Relaxed surfaces of BeSi5N2C4 (P-4m2)

Miller indices refer to the conventional cell with roughly a = 3.0 Å, c = 12.6 Å. A slab's termination, or an adsorbate's site, needn't be the most stable one. Unless it was free, the lattice is the bulk crystal's, which may come from another functional.

A (001) slab (1 Be, 4 C, 2 N and 5 Si atoms), relaxed in r2SCAN with the first 4 atoms held:
12
Lattice="3.0213 0 0 0 3.0213 0 0 0 25.4059" pbc="T T F"
Si 0 0 10.984
C 0 1.511 12.087
Si 1.511 1.511 13.189
C 1.511 0 14.291
Be 0 0 7.006
N 0 1.511 7.762
Si 1.511 1.511 8.774
C 1.511 0 9.843
Si 0 0 15.423
C 0 1.511 16.479
Si 1.511 1.511 17.645
N 1.511 0 18.444

A (116) slab (7 Be, 28 C, 14 N and 35 Si atoms), relaxed in r2SCAN:
84
Lattice="4.2728 0 0 0 18.0148 0 0 0 22.9786" pbc="T T F"
C 3.231 1.306 6.837
C 3.253 4.424 6.797
C 3.263 7.537 6.849
Si 4.072 2.87 7.04
Si 4.086 5.983 7.044
C 3.269 10.605 7.045
Si 4.108 9.069 7.169
N 3.258 16.294 7.162
Si 4.028 17.784 7.184
N 3.328 13.499 7.289
Si 4.143 12.091 7.449
Be 4.102 14.863 7.411
Si 2.141 1.348 8.341
C 1.101 2.891 8.346
Si 2.158 4.437 8.292
C 1.118 5.98 8.343
Si 2.174 7.525 8.35
C 1.099 17.813 8.422
C 1.126 9.051 8.477
Si 2.195 10.566 8.532
Be 2.169 13.428 8.548
Si 2.125 16.261 8.486
N 1.157 11.994 8.615
N 1.086 14.858 8.591
C 3.202 1.378 9.935
Si 0.005 2.918 9.921
C 3.213 4.453 9.882
Si 0.017 5.997 9.915
C 3.224 7.529 9.939
Si 0.03 9.052 10.034
N 3.236 10.479 10.037
Si 0.014 14.783 10.031
C 3.212 16.317 10.018
Si 4.272 17.856 9.999
Be 0.024 11.914 10.109
N 3.239 13.358 10.099
Si 2.159 4.482 11.425
C 1.097 6.012 11.437
Si 2.154 1.407 11.489
C 1.085 2.941 11.454
Si 2.171 7.539 11.471
N 1.103 8.972 11.457
Be 2.177 10.414 11.489
N 1.103 11.856 11.522
Si 2.171 13.289 11.507
C 1.097 14.816 11.542
C 1.085 17.887 11.524
Si 2.159 16.346 11.554
Si 0.014 6.045 12.947
N 3.239 7.47 12.88
Be 0.024 8.914 12.869
N 3.236 10.349 12.942
Si 0.03 11.776 12.945
C 3.202 1.435 13.044
Si 4.272 2.973 12.979
C 3.212 4.511 12.961
C 3.224 13.299 13.039
Si 0.017 14.831 13.064
C 3.213 16.375 13.096
Si 0.005 17.91 13.058
N 1.086 5.97 14.388
Be 2.169 7.4 14.431
N 1.157 8.834 14.364
Si 2.195 10.262 14.447
Si 2.125 4.567 14.493
C 1.126 11.777 14.501
Si 2.141 1.466 14.637
C 1.099 3.015 14.556
Si 2.174 13.303 14.628
C 1.118 14.848 14.636
C 1.101 17.937 14.633
Si 2.158 16.391 14.687
Si 4.143 8.737 15.53
Be 4.102 5.965 15.568
N 3.328 7.329 15.689
Si 4.028 3.044 15.794
N 3.258 4.534 15.817
Si 4.108 11.759 15.809
C 3.269 10.223 15.934
Si 4.086 14.846 15.934
Si 4.072 17.958 15.938
C 3.231 1.507 16.141
C 3.263 13.291 16.129
C 3.253 16.404 16.182
